Relaxed point defects in InAsSe (Pnma)

Each is one defect in a periodic cell, named by the atoms that it adds and removes. Nearby atoms may have rearranged, and its site needn't be the most stable one. Unless it was free, the lattice is the bulk crystal's, which may come from another functional.

In in place of one Se atom (As16In17Se15, charge -2, atomic moments summing to 0.6 μB), loosely relaxed in r2SCAN+rVV10:
48
Lattice="7.4945 -7.7867 0 7.4945 7.7867 0 0 0 11.0139" pbc="T T T"
In 1.071 0.838 0.672
In 8.51 -3.057 0.818
As 3.635 -2.924 0.843
As 11.153 0.981 0.827
As 11.113 -2.969 0.862
As 3.718 0.941 0.863
In 8.565 0.951 0.905
In 8.511 4.929 0.979
Se 6.95 -5.012 1.474
Se 7.042 -1.034 1.677
Se 6.997 2.905 1.703
Se 6.98 6.833 1.863
Se 3.453 -0.959 3.817
Se 11.034 -0.999 3.845
Se 10.967 2.873 3.834
Se 3.489 2.946 3.875
In 5.037 -2.932 4.493
As 7.639 -2.871 4.527
In 5.073 0.989 4.526
As 7.675 0.939 4.626
In 12.594 0.96 4.61
In 5.137 4.858 4.631
As 7.697 4.715 4.7
As 7.702 -6.675 4.769
As 7.53 -1 6.247
As 7.567 -4.69 6.313
As 7.551 2.845 6.318
In 2.707 -0.956 6.437
In 10.128 -1.01 6.442
In 10.167 -4.878 6.534
In 10.139 2.892 6.473
As 7.661 7.222 6.659
Se 4.251 -2.939 7.155
Se 11.699 0.94 7.23
Se 4.338 0.983 7.17
Se 11.734 -2.906 7.25
In 8.115 -6.747 8.809
Se 7.73 -2.9 9.265
Se 7.732 0.967 9.301
Se 7.702 4.925 9.38
In 6.059 -5.067 9.719
In 6.188 -0.996 10.085
In 13.671 -0.728 10.143
In 6.194 2.936 10.094
As 3.59 -0.974 10.191
As 11.026 -1.026 10.223
As 3.594 2.87 10.197
As 10.96 2.968 10.199

In in place of one Se atom (As16In17Se15, charge -4, atomic moments summing to 0.5 μB), loosely relaxed in r2SCAN+rVV10:
48
Lattice="7.4945 -7.7867 0 7.4945 7.7867 0 0 0 11.0139" pbc="T T T"
In 1.187 0.989 0.71
In 8.719 0.995 0.821
As 11.296 0.976 0.811
As 3.731 -2.892 0.898
As 11.247 -2.925 0.885
As 3.861 0.972 0.946
In 8.6 4.975 0.865
In 8.634 -3.006 0.972
Se 7.131 2.92 1.627
Se 7.003 6.896 1.568
Se 7.185 -0.944 1.688
Se 7.109 -4.918 1.785
Se 10.836 -0.878 3.791
Se 3.202 2.857 3.791
Se 10.965 2.962 3.858
Se 3.268 -1.013 4.015
In 4.867 4.834 4.308
As 7.476 4.842 4.441
In 4.912 0.95 4.454
As 7.578 -2.716 4.61
As 7.539 1.029 4.589
In 12.518 0.984 4.639
In 5.027 -2.849 4.694
As 7.614 -6.939 4.848
As 7.382 2.977 6.172
As 7.355 6.543 6.222
As 7.431 -0.892 6.263
In 10.066 -4.855 6.448
In 10.017 -0.917 6.413
In 9.999 3.05 6.436
As 7.556 -5.336 6.821
In 2.476 -0.802 6.888
Se 11.638 -2.851 7.049
Se 4.411 1.146 7.113
Se 11.544 1.052 7.223
Se 4.141 -2.872 7.299
In 0.861 0.769 8.87
Se 7.854 0.958 9.24
Se 7.849 4.786 9.29
Se 7.866 -2.97 9.368
In 13.677 -0.777 9.732
In 6.338 -5.168 10.016
In 6.291 2.894 10.033
In 6.337 -1.014 10.118
As 11.062 -1.039 10.22
As 11.189 3.002 10.208
As 3.735 -0.926 10.254
As 3.705 2.886 10.261

As in place of one In atom (As17In15Se16, charge +2), relaxed in r2SCAN+rVV10:
48
Lattice="7.4945 -7.7867 0 7.4945 7.7867 0 0 0 11.0139" pbc="T T T"
As 1.094 0.961 0.636
As 3.847 -2.954 0.845
As 3.601 0.959 0.813
In 8.74 -2.872 0.906
As 11.334 -2.901 0.872
As 11.326 0.971 0.898
In 8.752 4.806 0.879
In 8.705 0.969 1.052
Se 7.309 -5.052 1.559
Se 7.321 6.969 1.571
Se 7.093 -1.017 1.735
Se 7.117 2.97 1.755
Se 3.384 -0.977 3.836
Se 10.871 -0.989 3.847
Se 3.402 2.914 3.83
Se 10.868 2.917 3.844
In 4.935 -2.924 4.637
In 4.963 0.964 4.618
In 12.428 0.967 4.618
As 7.544 -6.817 4.698
As 7.539 -2.948 4.728
As 7.562 0.968 4.677
In 4.944 4.866 4.654
As 7.547 4.893 4.735
As 7.466 -4.913 6.38
In 10.071 -4.877 6.438
As 7.437 -0.971 6.365
As 7.441 2.901 6.362
As 7.469 6.863 6.396
In 2.58 -0.958 6.456
In 10.039 -0.976 6.472
In 10.042 2.92 6.471
Se 4.153 0.984 7.247
Se 11.619 0.972 7.242
Se 4.114 -2.918 7.264
Se 11.601 -2.92 7.271
Se 7.945 -6.849 9.272
Se 7.867 -2.877 9.318
Se 7.835 4.786 9.311
Se 7.897 0.965 9.402
In 6.252 -4.828 9.85
In 13.735 -1.048 9.892
In 6.285 -0.939 10.127
As 3.661 -0.991 10.168
As 11.168 -0.937 10.214
In 6.277 2.848 10.158
As 3.657 2.93 10.198
As 11.175 2.874 10.197

As in place of one In atom (As17In15Se16, charge -2), loosely relaxed in r2SCAN+rVV10:
48
Lattice="7.4945 -7.7867 0 7.4945 7.7867 0 0 0 11.0139" pbc="T T T"
As 3.83 -2.991 0.794
As 11.294 0.962 0.847
In 8.733 4.953 0.815
As 11.265 -3.003 0.91
As 3.88 0.833 0.889
In 8.695 1.058 0.9
In 8.631 -3.049 1.114
Se 7.449 7.125 1.587
Se 7.186 -0.895 1.711
As 1.556 1.238 1.673
Se 7.124 3.033 1.662
Se 6.656 -4.573 1.849
Se 3.369 -1.068 3.742
Se 10.838 -1.016 3.841
Se 3.357 2.895 3.793
Se 10.791 2.855 3.832
In 5.002 -3.006 4.388
In 4.951 0.908 4.418
As 7.526 -6.803 4.646
In 12.414 0.943 4.603
In 4.952 4.825 4.58
As 7.561 4.851 4.62
As 7.584 -2.903 4.685
As 7.56 0.956 4.668
As 7.413 2.919 6.315
As 7.457 6.769 6.334
As 7.422 -4.872 6.366
In 10.023 -4.924 6.446
In 2.568 -1.031 6.379
As 7.417 -0.986 6.356
In 10.015 -1.014 6.466
In 10.016 2.914 6.453
Se 4.152 -2.962 7.129
Se 4.151 0.926 7.102
Se 11.596 -2.963 7.207
Se 11.557 0.945 7.234
Se 7.777 -6.798 9.022
Se 7.785 4.881 9.247
Se 7.824 0.996 9.321
Se 7.955 -2.969 9.428
In 6.344 -1.034 10.12
In 13.856 -0.843 10.088
In 6.213 2.946 10.08
As 11.272 2.867 10.136
In 6.421 -4.977 10.225
As 3.731 -1.001 10.167
As 11.222 -1.045 10.252
As 3.622 2.81 10.277

As in place of one In atom (As17In15Se16, charge -4), loosely relaxed in r2SCAN+rVV10:
48
Lattice="7.4945 -7.7867 0 7.4945 7.7867 0 0 0 11.0139" pbc="T T T"
As 11.15 -2.886 0.768
As 11.162 0.978 0.806
As 3.623 -2.969 0.86
As 3.889 1.059 0.943
In 8.583 0.874 0.974
In 8.538 4.974 0.984
In 8.539 -3.468 1.254
Se 7.037 2.898 1.687
Se 7.114 7.011 1.708
Se 7.103 -1.091 1.819
Se 6.282 -4.769 1.881
As 1.788 1.672 2.131
In 5.486 5.037 3.211
Se 3.449 2.994 3.691
Se 3.397 -1.061 3.753
Se 10.868 -0.981 3.78
Se 10.788 2.873 3.893
In 5.113 0.93 4.143
In 5.047 -3.023 4.372
In 12.477 0.95 4.503
As 7.607 -6.859 4.74
As 7.662 -2.977 4.659
As 7.715 0.969 4.689
As 7.853 4.865 4.748
As 7.571 -1.025 6.314
As 7.455 2.895 6.33
As 7.609 -4.895 6.391
In 10.248 -4.876 6.356
In 10.2 -1.095 6.366
In 2.692 -0.961 6.4
As 7.581 6.738 6.418
In 10.058 2.928 6.502
Se 4.361 0.956 6.987
Se 4.24 -2.939 7.14
Se 11.642 0.942 7.199
Se 11.682 -2.963 7.298
Se 7.708 -6.755 9.235
Se 7.74 4.906 9.337
Se 7.669 0.877 9.38
Se 7.727 -3.012 9.513
As 11.127 -0.968 10.12
In 6.2 2.934 10.066
As 11.009 2.922 10.145
In 6.146 -4.978 10.234
In 13.751 -0.852 10.172
As 3.616 2.883 10.201
In 6.166 -1.093 10.295
As 3.545 -0.888 10.321

As in place of one In atom (As17In15Se16, charge -6), loosely relaxed in r2SCAN+rVV10:
48
Lattice="7.4945 -7.7867 0 7.4945 7.7867 0 0 0 11.0139" pbc="T T T"
As 11.328 -2.911 0.711
As 4.014 1.035 0.777
As 3.67 -2.904 0.859
As 11.194 0.95 0.861
In 8.75 -3.563 1.016
In 8.557 5.084 1.025
In 8.628 0.936 1.071
As 1.74 1.506 1.555
Se 7.076 2.953 1.65
Se 6.819 6.825 1.685
Se 7.296 -1.166 1.755
Se 6.415 -4.626 1.888
Se 3.133 2.658 3.427
Se 10.66 2.829 3.718
Se 3.558 -1.137 3.782
Se 10.896 -1.182 3.888
In 12.379 0.92 4.283
As 7.482 -6.727 4.529
In 5.286 -3.227 4.5
In 4.933 1.01 4.451
As 7.658 4.946 4.626
As 7.573 0.972 4.66
In 4.99 4.472 4.692
As 8.084 -2.904 4.814
As 7.239 -4.891 6.237
In 2.607 -0.867 6.299
As 7.458 2.947 6.281
In 10.066 3.032 6.33
As 7.492 6.873 6.252
In 9.999 -4.535 6.354
As 7.578 -0.967 6.366
In 10.201 -0.892 6.493
Se 4.15 1.114 7.053
Se 11.715 1.143 7.076
Se 4.015 -2.814 7.283
Se 11.807 -2.687 7.455
Se 7.657 -6.773 9.176
Se 7.882 4.973 9.309
Se 7.788 -3.079 9.405
Se 7.826 0.899 9.41
In 6.351 2.987 10.007
As 11.109 -0.957 10.112
In 13.729 -0.89 10.115
As 3.77 2.901 10.083
As 3.714 -0.968 10.161
As 11.038 2.913 10.218
In 6.172 -4.996 10.278
In 6.327 -1.102 10.275

As in place of one In atom (As17In15Se16, charge +1, atomic moments summing to 0.6 μB), relaxed in r2SCAN+rVV10:
48
Lattice="7.4945 -7.7867 0 7.4945 7.7867 0 0 0 11.0139" pbc="T T T"
As 1.135 0.997 0.64
As 3.835 -2.951 0.863
In 8.722 -2.912 0.94
As 11.321 -2.913 0.879
As 3.758 0.945 0.874
As 11.312 0.969 0.879
In 8.73 4.848 0.905
In 8.699 0.977 1.011
Se 7.228 -4.999 1.62
Se 7.279 6.975 1.587
Se 7.114 -1.002 1.726
Se 7.112 2.962 1.732
Se 3.384 -0.981 3.836
Se 10.881 -0.987 3.846
Se 3.392 2.913 3.839
Se 10.873 2.911 3.844
In 4.945 -2.927 4.617
In 4.96 0.964 4.61
In 12.443 0.967 4.614
In 4.953 4.857 4.632
As 7.556 -6.815 4.687
As 7.547 -2.934 4.688
As 7.562 0.968 4.679
As 7.556 4.878 4.693
As 7.451 -4.887 6.36
As 7.441 -0.982 6.354
As 7.442 2.912 6.352
As 7.457 6.834 6.37
In 10.055 -4.874 6.452
In 2.565 -0.967 6.455
In 10.042 -0.978 6.467
In 10.043 2.918 6.469
Se 4.119 -2.919 7.242
Se 11.611 -2.922 7.249
Se 4.137 0.976 7.235
Se 11.616 0.971 7.236
Se 7.841 -6.847 9.169
Se 7.884 -2.915 9.332
Se 7.838 4.809 9.321
Se 7.885 0.962 9.375
In 6.27 -4.852 9.965
In 13.747 -1.022 9.967
In 6.301 -0.969 10.119
In 6.271 2.861 10.134
As 3.689 -0.98 10.208
As 11.165 -0.961 10.213
As 3.667 2.911 10.23
As 11.177 2.896 10.198

As in place of one In atom (As17In15Se16, charge -1, atomic moments summing to 0.5 μB), loosely relaxed in r2SCAN+rVV10:
48
Lattice="7.4945 -7.7867 0 7.4945 7.7867 0 0 0 11.0139" pbc="T T T"
As 3.853 -2.963 0.795
As 3.796 0.875 0.785
As 11.293 0.975 0.843
As 11.276 -2.957 0.86
In 8.68 1.002 0.88
In 8.743 4.897 0.866
In 8.652 -2.951 1.003
Se 7.358 7.022 1.613
Se 6.974 -4.817 1.709
Se 7.103 -0.934 1.669
Se 7.122 2.98 1.675
As 1.522 1.038 1.937
Se 3.373 -1.023 3.792
Se 10.848 -0.992 3.82
Se 3.364 2.909 3.828
Se 10.84 2.895 3.811
In 4.982 -2.96 4.51
In 4.946 0.939 4.522
In 12.411 0.963 4.601
In 4.954 4.861 4.559
As 7.553 4.857 4.625
As 7.514 -6.814 4.734
As 7.575 -2.926 4.658
As 7.55 0.958 4.652
As 7.426 -0.993 6.328
As 7.418 2.917 6.31
As 7.423 -4.846 6.392
In 2.55 -1.011 6.433
In 10.018 2.918 6.431
As 7.44 6.753 6.363
In 10.029 -4.883 6.482
In 10.022 -1.002 6.45
Se 4.133 -2.953 7.173
Se 11.631 -2.929 7.188
Se 4.131 0.947 7.159
Se 11.558 0.96 7.221
Se 7.884 -6.809 9.06
Se 7.797 0.993 9.304
Se 7.791 4.844 9.304
Se 7.913 -2.922 9.354
In 13.883 -0.837 10.043
In 6.422 -4.974 10.098
As 3.659 -1.013 10.131
In 6.271 -1.011 10.064
In 6.201 2.92 10.118
As 11.278 2.883 10.143
As 11.253 -0.99 10.215
As 3.6 2.886 10.201

As in place of one In atom (As17In15Se16, charge -3, atomic moments summing to 0.6 μB), loosely relaxed in r2SCAN+rVV10:
48
Lattice="7.4945 -7.7867 0 7.4945 7.7867 0 0 0 11.0139" pbc="T T T"
As 11.167 -2.877 0.717
As 11.203 0.992 0.797
As 3.671 -2.955 0.872
In 8.625 0.868 0.942
As 3.984 1.09 0.923
In 8.585 4.97 0.98
In 8.559 -3.453 1.259
Se 7.079 2.899 1.654
Se 7.129 6.999 1.702
Se 7.168 -1.096 1.818
Se 6.331 -4.771 1.865
As 1.925 1.745 2.171
In 5.425 5.105 3.039
Se 3.447 -1.03 3.744
Se 10.878 -0.982 3.757
Se 3.475 2.941 3.795
Se 10.764 2.888 3.874
In 5.028 -3.033 4.412
In 5.051 0.917 4.458
In 12.432 0.972 4.527
As 7.547 -6.829 4.71
As 7.632 -2.994 4.672
As 7.652 0.946 4.684
As 7.676 4.84 4.652
As 7.571 -1.043 6.324
As 7.396 2.922 6.308
As 7.469 6.724 6.334
As 7.526 -4.903 6.412
In 10.198 -1.129 6.361
In 2.582 -1.022 6.355
In 10.152 -4.873 6.477
In 10.007 2.903 6.494
Se 4.163 -2.951 7.137
Se 4.211 0.899 7.107
Se 11.602 0.938 7.194
Se 11.689 -2.988 7.275
Se 7.775 -6.751 9.25
Se 7.806 4.918 9.326
Se 7.708 0.867 9.358
Se 7.78 -3.015 9.524
In 6.268 2.943 10.032
As 11.178 -0.938 10.101
In 13.803 -0.851 10.147
As 11.047 2.942 10.148
In 6.183 -4.98 10.223
As 3.681 2.894 10.173
In 6.202 -1.099 10.298
As 3.581 -0.877 10.335

As in place of one Se atom (As17In16Se15, charge -3), relaxed in r2SCAN+rVV10:
48
Lattice="7.4945 -7.7867 0 7.4945 7.7867 0 0 0 11.0139" pbc="T T T"
In 1.304 0.977 0.728
As 11.487 -2.941 0.817
As 11.518 0.969 0.792
As 3.918 -2.961 0.853
In 8.88 -2.957 0.896
As 3.925 0.981 0.883
In 8.924 0.993 0.904
In 8.81 4.916 0.965
Se 7.273 -4.85 1.647
Se 7.204 6.847 1.613
Se 7.367 -0.966 1.672
Se 7.293 2.89 1.668
Se 3.219 -0.985 3.633
Se 10.742 -0.961 3.799
Se 10.707 2.926 3.835
Se 3.138 2.909 3.854
In 4.796 4.823 4.528
In 4.718 -2.828 4.6
In 4.687 0.905 4.558
As 7.332 0.969 4.646
In 12.322 0.996 4.59
As 7.397 4.88 4.608
As 7.424 -6.812 4.664
As 7.353 -2.915 4.661
As 7.273 -4.881 6.334
As 7.28 -0.968 6.338
As 7.251 2.935 6.286
As 7.21 6.777 6.264
In 9.891 -0.981 6.419
In 9.872 2.981 6.5
In 9.893 -4.925 6.6
Se 4.045 -2.926 7.191
Se 11.505 -2.905 7.154
Se 4.112 0.968 7.165
Se 11.45 0.979 7.177
In 2.143 -0.937 7.662
As 8.075 -6.778 9.159
Se 8.118 -2.946 9.284
Se 8.119 0.991 9.299
Se 8.037 4.819 9.321
In 13.963 -0.888 9.89
In 6.425 -4.925 9.959
In 6.53 -0.989 10.031
In 6.444 2.884 10.041
As 11.302 2.953 10.148
As 3.896 -0.977 10.217
As 11.358 -1.006 10.161
As 3.848 2.896 10.162

As in place of one Se atom (As17In16Se15, charge -2, atomic moments summing to 0.6 μB), relaxed in r2SCAN+rVV10:
48
Lattice="7.4945 -7.7867 0 7.4945 7.7867 0 0 0 11.0139" pbc="T T T"
As 3.916 -2.962 0.845
As 11.444 -2.928 0.827
In 1.301 0.974 0.75
As 11.472 0.971 0.795
In 8.837 -2.955 0.907
As 3.922 0.99 0.887
In 8.879 0.984 0.902
In 8.806 4.906 0.951
Se 7.244 -4.866 1.647
Se 7.215 6.837 1.644
Se 7.307 -0.966 1.668
Se 7.274 2.902 1.672
Se 3.231 -0.992 3.637
Se 10.777 -0.967 3.79
Se 3.214 2.915 3.815
Se 10.75 2.912 3.818
In 4.73 0.88 4.534
In 4.844 4.839 4.532
In 4.737 -2.827 4.594
In 12.355 0.988 4.588
As 7.447 4.879 4.638
As 7.461 -6.828 4.69
As 7.365 -2.923 4.67
As 7.363 0.966 4.65
As 7.305 -0.972 6.338
As 7.289 2.921 6.307
As 7.263 6.777 6.308
As 7.319 -4.88 6.361
In 9.911 -0.976 6.393
In 9.899 2.962 6.445
In 9.93 -4.894 6.474
Se 4.004 -2.907 7.198
Se 11.503 -2.906 7.154
Se 4.084 0.987 7.153
Se 11.463 0.981 7.179
In 2.186 -0.904 7.563
As 8.074 -6.812 9.178
Se 8.039 -2.924 9.294
Se 8.035 0.979 9.301
Se 8.003 4.827 9.328
In 13.939 -0.887 9.946
In 6.427 -4.936 9.967
In 6.472 -0.987 10.056
In 6.417 2.896 10.069
As 11.305 2.94 10.139
As 3.864 -0.966 10.234
As 11.333 -1.002 10.163
As 3.827 2.914 10.172

Se in place of one In atom (As16In15Se17, charge +1), relaxed in r2SCAN+rVV10:
48
Lattice="7.4945 -7.7867 0 7.4945 7.7867 0 0 0 11.0139" pbc="T T T"
Se 1.33 1.066 0.591
As 3.837 -3.023 0.745
As 3.739 0.735 0.714
In 8.739 4.893 0.769
As 11.211 -2.975 0.938
As 11.272 0.96 0.869
In 8.667 1.043 1.017
In 8.576 -2.97 1.11
Se 7.431 7.115 1.539
Se 6.761 -4.7 1.746
Se 7.057 -0.886 1.702
Se 7.101 3.072 1.73
Se 3.421 -0.986 3.782
Se 10.881 -1.008 3.837
Se 3.42 2.889 3.81
Se 10.84 2.903 3.831
In 4.977 -2.959 4.51
As 7.553 -6.772 4.624
In 4.999 0.952 4.582
In 12.437 0.967 4.572
In 4.948 4.846 4.649
As 7.572 -2.896 4.701
As 7.596 0.979 4.689
As 7.548 4.905 4.741
As 7.471 -4.886 6.326
In 10.07 -4.902 6.42
In 2.625 -0.978 6.403
As 7.454 -0.966 6.375
As 7.457 2.918 6.373
As 7.519 6.939 6.364
In 10.05 -0.99 6.472
In 10.061 2.907 6.465
Se 4.166 -2.938 7.179
Se 11.637 0.948 7.211
Se 4.174 0.973 7.21
Se 11.6 -2.946 7.256
Se 7.832 -6.884 9.134
Se 7.718 4.826 9.25
Se 7.952 -3 9.376
Se 7.869 1.008 9.369
As 3.778 -1.127 10.019
In 13.689 -0.988 9.995
In 6.287 -4.876 10.114
In 6.391 -1.03 10.055
As 11.17 2.815 10.116
As 3.603 2.883 10.242
In 6.222 2.862 10.166
As 11.103 -1.017 10.265

Se in place of one In atom (As16In15Se17, charge -1), loosely relaxed in r2SCAN+rVV10:
48
Lattice="7.4945 -7.7867 0 7.4945 7.7867 0 0 0 11.0139" pbc="T T T"
As 3.82 0.964 0.54
As 11.143 -2.984 0.78
As 3.673 -2.871 0.772
As 11.176 0.963 0.821
Se 1.478 0.94 0.917
In 8.606 0.979 0.96
In 8.528 -3.109 1.08
In 8.549 5.078 1.091
Se 7.057 -0.957 1.688
Se 7.069 2.926 1.703
Se 6.603 -4.625 1.918
Se 6.617 6.602 1.924
Se 3.52 -0.978 3.704
Se 3.511 2.889 3.698
Se 10.837 -0.975 3.81
Se 10.852 2.897 3.796
In 5.081 -2.995 4.342
In 5.06 4.916 4.343
As 7.596 -6.813 4.528
In 5.083 0.961 4.511
In 12.481 0.96 4.486
As 7.662 -2.911 4.723
As 7.67 0.96 4.735
As 7.64 4.853 4.703
As 7.562 -4.944 6.298
In 10.165 -4.868 6.313
In 2.664 -0.995 6.316
As 7.553 6.869 6.302
As 7.529 -0.997 6.412
As 7.52 2.925 6.396
In 10.127 2.927 6.443
In 10.133 -0.993 6.466
Se 4.243 -2.924 7.075
Se 11.744 -2.936 7.075
Se 4.213 0.963 7.117
Se 11.718 0.973 7.158
Se 7.83 0.979 9.325
Se 7.806 -3.061 9.377
Se 7.813 4.993 9.382
Se 7.901 -6.834 9.764
As 3.721 -1.028 9.997
As 3.708 2.975 10.009
In 6.328 -1.039 10.061
In 6.319 2.986 10.086
As 11.04 -0.984 10.159
As 11.052 2.924 10.157
In 6.164 -4.863 10.339
In 13.645 -1.014 10.353

Se in place of one In atom (As16In15Se17, charge -3), loosely relaxed in r2SCAN+rVV10:
48
Lattice="7.4945 -7.7867 0 7.4945 7.7867 0 0 0 11.0139" pbc="T T T"
As 11.146 -2.965 0.726
As 3.773 1.084 0.732
As 3.509 -2.887 0.809
As 11.093 0.975 0.774
In 8.527 0.936 0.985
In 8.405 5.076 1.043
In 8.591 -3.548 1.069
Se 1.563 1.485 1.402
Se 6.973 2.91 1.681
Se 7.178 -1.112 1.779
Se 6.63 6.749 1.819
Se 6.319 -4.616 1.877
Se 3.626 -0.988 3.677
Se 10.956 -0.951 3.845
Se 3.621 2.971 3.819
Se 10.873 2.88 3.857
In 5.229 -3.039 4.117
In 5.186 4.957 4.423
In 5.165 0.979 4.475
In 12.582 0.998 4.525
As 7.702 -6.782 4.648
As 7.786 -2.922 4.695
As 7.754 0.97 4.702
As 7.768 4.865 4.656
In 2.788 -1.021 6.295
As 7.674 6.812 6.34
As 7.637 -4.877 6.382
In 10.256 -4.844 6.438
As 7.576 -1.009 6.36
As 7.582 2.938 6.354
In 10.18 -0.974 6.475
In 10.187 2.973 6.49
Se 4.366 -2.924 7.051
Se 11.836 -2.873 7.134
Se 4.319 0.947 7.108
Se 11.724 0.994 7.193
Se 7.46 -6.811 9.121
Se 7.707 4.97 9.347
Se 7.69 -3.049 9.444
Se 7.687 0.887 9.374
As 3.645 2.94 10.018
As 3.577 -0.958 10.143
As 10.973 -1.004 10.134
In 6.235 2.956 10.052
As 10.913 2.959 10.144
In 6.045 -4.954 10.193
In 13.603 -0.887 10.228
In 6.19 -1.098 10.295

Se in place of one In atom (As16In15Se17, charge -5), loosely relaxed in r2SCAN+rVV10:
48
Lattice="7.4945 -7.7867 0 7.4945 7.7867 0 0 0 11.0139" pbc="T T T"
As 11.242 -2.955 0.759
As 11.187 0.945 0.797
As 3.94 1.087 0.761
As 3.651 -2.881 0.857
In 8.688 -3.606 1.04
In 8.536 5.12 1.042
In 8.626 0.927 1.059
Se 1.666 1.433 1.259
Se 7.09 2.935 1.664
Se 6.691 6.754 1.716
Se 6.4 -4.634 1.82
Se 7.276 -1.146 1.767
Se 10.666 2.858 3.739
Se 3.599 -1.092 3.777
Se 3.589 2.867 3.791
Se 10.795 -1.075 3.885
In 12.374 0.964 4.337
As 7.479 -6.748 4.488
In 5.3 -3.219 4.481
In 5.063 0.901 4.614
In 5.034 4.867 4.552
As 7.63 4.879 4.591
As 8.069 -2.901 4.811
As 7.669 0.924 4.752
As 7.177 -4.909 6.191
As 7.492 6.859 6.22
In 2.615 -0.887 6.299
As 7.499 2.946 6.325
In 9.944 -4.592 6.442
As 7.615 -1.04 6.448
In 10.098 3.021 6.369
In 10.213 -0.928 6.614
Se 11.717 1.134 7.096
Se 4.076 -2.819 7.234
Se 11.955 -2.767 7.22
Se 4.141 1.068 7.151
Se 7.446 -6.831 8.973
Se 7.869 4.985 9.322
Se 7.783 -3.103 9.404
Se 7.828 0.893 9.39
As 3.803 2.95 10.048
In 6.391 2.979 10.033
In 13.666 -0.924 10.13
In 6.126 -5.006 10.201
As 3.73 -0.953 10.158
As 11.031 -1.009 10.151
As 10.991 2.957 10.188
In 6.339 -1.114 10.281

Se in place of one In atom (As16In15Se17, charge -2, atomic moments summing to 0.6 μB), loosely relaxed in r2SCAN+rVV10:
48
Lattice="7.4945 -7.7867 0 7.4945 7.7867 0 0 0 11.0139" pbc="T T T"
As 3.758 1.054 0.646
As 11.126 -2.977 0.744
As 3.523 -2.884 0.807
As 11.097 0.976 0.791
In 8.541 -3.421 1.035
In 8.532 0.947 0.984
Se 1.488 1.371 1.122
In 8.417 5.076 1.069
Se 6.978 2.909 1.682
Se 7.132 -1.074 1.755
Se 6.365 -4.601 1.885
Se 6.601 6.698 1.871
Se 3.63 -0.983 3.683
Se 10.932 -0.96 3.845
Se 3.59 2.921 3.783
Se 10.883 2.885 3.861
In 5.219 -3.033 4.151
In 5.147 4.935 4.402
In 5.173 0.97 4.504
In 12.568 0.982 4.517
As 7.689 -6.788 4.598
As 7.778 -2.92 4.718
As 7.761 0.973 4.731
As 7.735 4.851 4.685
In 2.787 -1.024 6.295
As 7.672 6.847 6.314
As 7.639 -4.906 6.353
In 10.249 -4.868 6.403
As 7.59 -1.003 6.39
As 7.598 2.934 6.392
In 10.195 -0.981 6.489
In 10.211 2.963 6.508
Se 4.367 -2.918 7.075
Se 11.827 -2.908 7.117
Se 4.312 0.946 7.123
Se 11.772 0.979 7.196
Se 7.587 -6.781 9.408
Se 7.685 -3.043 9.404
Se 7.718 0.913 9.363
Se 7.726 5.006 9.365
As 3.674 2.972 9.998
In 6.266 2.977 10.045
As 3.596 -0.982 10.103
As 10.968 -0.997 10.147
In 6.009 -4.891 10.217
In 6.21 -1.067 10.237
As 10.897 2.956 10.151
In 13.588 -0.917 10.288

Se in place of one As atom (As15In16Se17, charge -1), relaxed in r2SCAN+rVV10:
48
Lattice="7.4945 -7.7867 0 7.4945 7.7867 0 0 0 11.0139" pbc="T T T"
As 3.792 -2.931 0.827
As 11.284 -2.94 0.829
As 3.796 0.963 0.82
As 11.208 0.964 0.82
In 8.695 -2.894 1.001
In 1.202 0.973 0.975
In 8.607 0.977 0.952
In 8.695 4.848 0.978
Se 7.123 -4.859 1.722
Se 7.036 -0.987 1.674
Se 7.036 2.943 1.675
Se 7.124 6.812 1.74
In 12.598 0.941 3.629
Se 10.591 -1.117 3.741
Se 10.646 3.023 3.753
Se 3.402 -0.994 3.869
Se 3.379 2.902 3.885
In 4.907 4.957 4.504
In 4.928 -3.033 4.551
In 4.947 0.963 4.62
As 7.555 -2.96 4.733
As 7.542 0.963 4.67
As 7.534 4.899 4.686
Se 7.929 -6.795 4.987
As 7.459 2.922 6.343
As 7.481 -0.98 6.367
In 10.118 -0.879 6.37
In 10.093 2.84 6.365
As 7.541 -4.828 6.503
In 10.149 -4.788 6.531
In 2.618 -1.019 6.488
As 7.509 6.75 6.46
Se 11.701 0.99 7.139
Se 4.166 -2.992 7.217
Se 11.715 -2.816 7.2
Se 4.152 0.971 7.253
Se 7.849 -2.931 9.331
Se 7.823 0.97 9.315
Se 7.832 4.872 9.333
Se 7.86 -6.831 9.37
In 6.249 -0.992 10.04
In 6.246 2.922 10.042
In 6.281 -4.874 10.108
In 13.757 -0.974 10.127
As 11.173 2.913 10.15
As 3.65 -0.985 10.157
As 11.158 -0.985 10.163
As 3.651 2.916 10.159

Se in place of one As atom (As15In16Se17, charge -3), loosely relaxed in r2SCAN+rVV10:
48
Lattice="7.4945 -7.7867 0 7.4945 7.7867 0 0 0 11.0139" pbc="T T T"
As 3.679 -2.93 0.837
As 3.732 0.932 0.821
As 11.222 -2.946 0.891
As 11.188 0.947 0.854
In 8.581 0.961 0.892
In 8.562 4.861 0.882
In 8.608 -2.924 1.131
Se 6.984 2.903 1.607
Se 6.92 6.757 1.635
Se 6.975 -0.932 1.729
Se 7.056 -4.956 1.751
In 1.319 0.794 1.98
Se 10.698 -1.033 3.748
Se 3.623 -1.059 3.808
Se 3.465 2.929 3.812
Se 10.878 2.876 3.807
In 5.109 -3.091 4.478
As 7.59 4.815 4.476
In 4.965 4.99 4.452
As 7.67 -2.812 4.647
Se 0.914 0.881 4.643
In 12.817 0.876 4.583
In 5.032 0.999 4.588
As 7.623 1.089 4.644
As 7.609 6.794 6.035
As 7.496 -0.905 6.252
As 7.513 3.029 6.27
In 9.989 -4.838 6.44
In 2.721 -1.04 6.424
In 10.103 -0.935 6.376
In 10.137 2.944 6.377
As 7.441 -4.361 6.55
Se 11.722 -2.869 7.111
Se 4.331 -2.97 7.167
Se 4.175 1.03 7.194
Se 11.522 0.997 7.354
Se 7.758 -6.859 9.131
Se 7.701 0.955 9.297
Se 7.712 4.844 9.275
Se 7.871 -2.925 9.519
In 13.706 -0.896 10.022
In 6.101 2.909 10.022
In 6.181 -1.037 10.112
In 6.344 -4.984 10.15
As 3.565 -0.991 10.163
As 11.089 -1.025 10.21
As 3.497 2.908 10.219
As 11.188 2.897 10.165
